Relaxed structures from a DFT study of Zr on Hf's site next to interstitial H in HfO2 (P21/c)

They can include metastable forms, forms that only their symmetry keeps from distorting, and reference structures, such as a clean host or a free molecule. Many lattices were held, and may come from another functional. Learned potentials proposed many of the starting structures, and made any amorphous part.

A supercell with the defect (1 H, 47 Hf, 96 O and 1 Zr atoms, charge -1), relaxed in r2SCAN:
145
Lattice="-4.2489 10.3633 -5.2169 4.2489 10.3633 5.2169 11.0918 -5.1816 -5.2374" pbc="T T T"
Zr 7.767 5.535 -8.854
H 7.793 7.454 -8.362
O 5.938 6.455 -7.896
O 6.626 3.827 -7.715
O 6.577 9.119 -7.707
O 8.474 0.849 -7.033
O 3.305 6.011 -6.996
O 8.49 11.234 -7.042
O 8.416 5.885 -6.874
Hf 5.07 4.956 -6.73
Hf 5.059 10.159 -6.735
Hf 7.307 7.553 -6.424
Hf 7.304 2.372 -6.328
Hf 2.176 7.552 -6.307
O 9.037 8.617 -6.082
O 9.034 -1.72 -6.016
O 3.891 3.436 -6.025
O 9.063 3.386 -6.046
O 3.889 8.643 -6.031
O -1.22 8.668 -6.01
O 5.734 1.252 -5.355
O 0.673 11.621 -5.357
O 10.849 11.621 -5.353
O 10.871 -3.877 -5.338
O 10.853 1.242 -5.338
O 0.608 6.438 -5.33
O 5.726 6.438 -5.327
O 10.855 6.431 -5.346
O 5.733 11.634 -5.341
O 6.222 3.917 -5.112
O 1.098 9.108 -5.103
O 6.215 9.113 -5.127
O -1.953 11.895 -4.618
O 8.039 1.724 -4.416
O 2.928 6.908 -4.413
O 8.039 6.925 -4.433
O 2.947 12.088 -4.42
O 8.058 12.078 -4.437
Hf 4.669 7.982 -4.155
Hf 9.753 7.977 -4.162
Hf -0.441 13.165 -4.163
Hf 9.807 -2.385 -4.109
Hf 4.649 2.802 -4.146
Hf 9.765 2.798 -4.138
Hf -0.472 8.005 -4.118
Hf 4.657 13.178 -4.14
Hf 9.781 13.195 -4.139
Hf 6.87 0.212 -3.714
Hf 11.98 0.212 -3.708
Hf 1.751 5.402 -3.704
Hf 6.88 5.416 -3.731
Hf 11.99 5.399 -3.704
Hf 1.762 10.582 -3.706
Hf 6.875 10.579 -3.724
Hf 11.98 10.574 -3.715
Hf 6.875 15.765 -3.699
O 8.567 -0.879 -3.427
O 3.471 4.309 -3.429
O 8.601 4.321 -3.444
O -1.629 9.489 -3.37
O 3.48 9.494 -3.428
O 8.599 9.499 -3.448
O 8.549 14.639 -3.411
O 3.467 14.679 -3.421
O 5.296 1.335 -2.745
O 10.417 1.356 -2.728
O 0.182 6.515 -2.717
O 5.304 6.517 -2.73
O 10.422 6.519 -2.739
O 0.185 11.695 -2.721
O 5.302 11.692 -2.739
O 10.418 11.688 -2.746
O 5.283 16.884 -2.735
O 5.778 -1.331 -2.501
O 0.68 3.848 -2.505
O 5.79 3.852 -2.512
O 10.911 3.86 -2.505
O 0.7 9.021 -2.492
O 5.793 9.026 -2.513
O 10.906 9.025 -2.513
O 0.688 14.214 -2.501
O 5.77 14.206 -2.506
O 2.536 0.902 -1.899
O 7.603 0.885 -1.825
O 2.507 6.06 -1.816
O 7.62 6.056 -1.827
O 12.744 6.063 -1.816
O 2.507 11.24 -1.813
O 7.614 11.226 -1.828
O 2.499 16.434 -1.808
Hf 4.217 -0.208 -1.533
Hf -0.89 4.954 -1.512
Hf 4.23 4.974 -1.54
Hf 9.342 4.974 -1.539
Hf -0.884 10.114 -1.497
Hf 4.221 10.142 -1.54
Hf 9.338 10.146 -1.547
Hf -0.886 15.323 -1.53
Hf 4.215 15.334 -1.529
Hf 1.354 2.362 -1.106
Hf 6.445 2.386 -1.11
Hf 11.559 2.379 -1.098
Hf 1.325 7.547 -1.086
Hf 6.439 7.554 -1.104
Hf 11.566 7.562 -1.09
Hf 1.32 12.735 -1.092
Hf 6.433 12.73 -1.106
Hf 1.316 17.937 -1.074
O 3.047 3.491 -0.819
O 8.164 3.472 -0.82
O 13.268 3.478 -0.819
O 3.039 8.647 -0.806
O 8.155 8.644 -0.827
O 3.036 13.832 -0.806
O 4.868 6.439 -0.12
O 9.984 6.442 -0.131
O 4.861 11.615 -0.125
O 0.275 3.922 0.118
O 5.367 3.929 0.101
O 10.473 3.932 0.1
O 0.254 9.1 0.126
O 5.356 9.097 0.095
O 10.466 9.105 0.096
O 0.24 14.287 0.107
O 5.353 14.287 0.104
O 0.231 19.501 0.116
O 2.074 6.897 0.806
O 7.186 6.895 0.784
O 12.299 6.901 0.799
O 2.075 12.079 0.8
O 7.185 12.066 0.771
O 2.066 17.268 0.812
Hf 3.786 7.992 1.085
Hf 8.902 7.987 1.072
Hf 3.79 13.171 1.082
Hf 6.004 5.405 1.518
Hf 6.006 10.576 1.496
O 2.612 4.29 1.788
O 2.617 9.492 1.817
O 7.716 9.472 1.791
O 2.608 14.664 1.808
O 4.433 6.52 2.491
O 4.44 11.695 2.494
O 4.93 9.034 2.719
Hf 3.373 10.155 3.716
